Relaxed crystal structures

BaGaGeH (P3m1), relaxed in r2SCAN:
{"group": "P3m1", "cell": {"a": 4.329, "c": 5.241}, "sites": [["Ba", "1a", 0, 0, 0], ["Ga", "1b", "1/3", "2/3", 0.4528], ["Ge", "1c", "2/3", "1/3", 0.5537], ["H", "1b", "1/3", "2/3", 0.1247]]}

BaGaSiH (P3m1), relaxed in r2SCAN:
{"group": "P3m1", "cell": {"a": 4.274, "c": 5.248}, "sites": [["Ba", "1a", 0, 0, 0], ["Ga", "1b", "1/3", "2/3", 0.4587], ["Si", "1c", "2/3", "1/3", 0.5437], ["H", "1b", "1/3", "2/3", 0.1291]]}

BaGaPbH (P3m1), relaxed in r2SCAN:
{"group": "P3m1", "cell": {"a": 4.649, "c": 5.392}, "sites": [["Ba", "1a", 0, 0, 0], ["Ga", "1b", "1/3", "2/3", 0.4035], ["Pb", "1c", "2/3", "1/3", 0.5479], ["H", "1b", "1/3", "2/3", 0.0848]]}

Ba2GaSn3H (P3m1), relaxed in r2SCAN:
{"group": "P3m1", "cell": {"a": 4.631, "c": 11.045}, "sites": [["Ba", "1a", 0, 0, 0], ["H", "1b", "1/3", "2/3", 0.0511], ["Ga", "1b", "1/3", "2/3", 0.2051], ["Sn", "1c", "2/3", "1/3", 0.2651], ["Ba", "1a", 0, 0, 0.4806], ["Sn", "1b", "1/3", "2/3", 0.6823], ["Sn", "1c", "2/3", "1/3", 0.7887]]}

Ba2Ga3PbH3 (P3m1), relaxed in r2SCAN:
{"group": "P3m1", "cell": {"a": 4.584, "c": 10.345}, "sites": [["Ba", "1a", 0, 0, 0], ["H", "1b", "1/3", "2/3", 0.0524], ["Ga", "1b", "1/3", "2/3", 0.2176], ["Pb", "1c", "2/3", "1/3", 0.294], ["Ba", "1a", 0, 0, 0.5299], ["H", "1b", "1/3", "2/3", 0.5779], ["Ga", "1b", "1/3", "2/3", 0.7416], ["Ga", "1c", "2/3", "1/3", 0.7719], ["H", "1c", "2/3", "1/3", 0.9327]]}

Ba2Ga3GeH3 (P3m1), relaxed in r2SCAN:
{"group": "P3m1", "cell": {"a": 4.436, "c": 10.206}, "sites": [["Ba", "1a", 0, 0, 0], ["H", "1b", "1/3", "2/3", 0.065], ["Ga", "1b", "1/3", "2/3", 0.2323], ["Ge", "1c", "2/3", "1/3", 0.2868], ["Ba", "1a", 0, 0, 0.5085], ["H", "1b", "1/3", "2/3", 0.5704], ["Ga", "1b", "1/3", "2/3", 0.7349], ["Ga", "1c", "2/3", "1/3", 0.7657], ["H", "1c", "2/3", "1/3", 0.9286]]}

BaInGaH2 (P3m1), relaxed in r2SCAN:
{"group": "P3m1", "cell": {"a": 4.716, "c": 5.044}, "sites": [["Ba", "1a", 0, 0, 0], ["H", "1b", "1/3", "2/3", 0.1211], ["Ga", "1b", "1/3", "2/3", 0.4527], ["In", "1c", "2/3", "1/3", 0.5216], ["H", "1c", "2/3", "1/3", 0.8959]]}

Ba3GaSn5H (P3m1), relaxed in r2SCAN:
{"group": "P3m1", "cell": {"a": 4.665, "c": 16.616}, "sites": [["Ba", "1a", 0, 0, 0], ["H", "1b", "1/3", "2/3", 0.0337], ["Ga", "1b", "1/3", "2/3", 0.1357], ["Sn", "1c", "2/3", "1/3", 0.1752], ["Ba", "1a", 0, 0, 0.3156], ["Sn", "1b", "1/3", "2/3", 0.4498], ["Sn", "1c", "2/3", "1/3", 0.5199], ["Ba", "1a", 0, 0, 0.6571], ["Sn", "1b", "1/3", "2/3", 0.7907], ["Sn", "1c", "2/3", "1/3", 0.8609]]}

Ba3Ga4Ge2H4 (P3m1), relaxed in r2SCAN:
{"group": "P3m1", "cell": {"a": 4.405, "c": 15.42}, "sites": [["Ba", "1a", 0, 0, 0], ["H", "1b", "1/3", "2/3", 0.0418], ["Ga", "1b", "1/3", "2/3", 0.1531], ["Ge", "1c", "2/3", "1/3", 0.1883], ["Ba", "1a", 0, 0, 0.3366], ["H", "1b", "1/3", "2/3", 0.3786], ["Ga", "1b", "1/3", "2/3", 0.4894], ["Ge", "1c", "2/3", "1/3", 0.5242], ["Ba", "1a", 0, 0, 0.6727], ["H", "1b", "1/3", "2/3", 0.7138], ["Ga", "1b", "1/3", "2/3", 0.8228], ["Ga", "1c", "2/3", "1/3", 0.8435], ["H", "1c", "2/3", "1/3", 0.951]]}

Ba2Ga3SiH3 (P3m1), relaxed in r2SCAN:
{"group": "P3m1", "cell": {"a": 4.4, "c": 10.216}, "sites": [["Ba", "1a", 0, 0, 0], ["H", "1b", "1/3", "2/3", 0.0669], ["Ga", "1b", "1/3", "2/3", 0.234], ["Si", "1c", "2/3", "1/3", 0.2819], ["Ba", "1a", 0, 0, 0.5063], ["H", "1b", "1/3", "2/3", 0.57], ["Ga", "1b", "1/3", "2/3", 0.7342], ["Ga", "1c", "2/3", "1/3", 0.7649], ["H", "1c", "2/3", "1/3", 0.9276]]}
